Relaxed structures: Fe3Si4

Films of Fe3Si4 with (001) faces were cut to different thicknesses. Each has the bulk's composition, and bare surfaces. The in-plane lattice was held at the bulk's, and all atoms relaxed.

The (001) surface of Fe3Si4 (C2/m), 4.4 Å film, spin-polarized, relaxed in PBEsol:
7
Lattice="3.6046 0 0 -1.8023 5.4107 0 0 0 16.091" pbc="T T F"
Fe 1.802 2.177 6.576
Si 0 3.534 6.815
Si 0 0.826 7.227
Fe 1.802 4.049 8.045
Si 1.802 1.862 8.864
Si 0 4.565 9.276
Fe 0 0.511 9.515

The (001) surface of Fe3Si4 (C2/m), 8.9 Å film, spin-polarized, relaxed in PBEsol:
14
Lattice="3.6046 0 0 -1.8023 5.4107 0 0 0 20.5244" pbc="T T F"
Fe 1.802 2.141 6.573
Si 0 3.549 6.837
Si 0 0.761 7.229
Fe 1.802 4.034 8.028
Si 1.802 1.823 8.806
Si 0 4.289 9.502
Fe 0 0.469 9.555
Fe 1.802 0.858 10.97
Si 0 2.448 11.023
Si 1.802 4.915 11.718
Fe 1.802 2.704 12.496
Si 1.802 0.566 13.295
Si 0 3.189 13.687
Fe 1.802 4.597 13.952

The (001) surface of Fe3Si4 (C2/m), 13.3 Å film, spin-polarized, relaxed in PBEsol:
21
Lattice="3.6046 0 0 -1.8023 5.4107 0 0 0 24.9578" pbc="T T F"
Fe 1.802 2.144 6.566
Si 0 3.557 6.818
Si 0 0.766 7.238
Fe 1.802 4.034 8.013
Si 1.802 1.829 8.803
Si 0 4.289 9.474
Fe 0 0.48 9.573
Fe 1.802 0.839 10.97
Si 0 2.466 11.034
Si 1.802 4.838 11.701
Fe 1.802 2.688 12.479
Si 1.802 0.538 13.256
Si 0 2.91 13.923
Fe 1.802 4.537 13.988
Fe 0 4.896 15.385
Si 0 1.088 15.484
Si 1.802 3.548 16.155
Fe 1.802 1.342 16.945
Si 0 4.611 17.72
Si 0 1.82 18.14
Fe 1.802 3.232 18.391
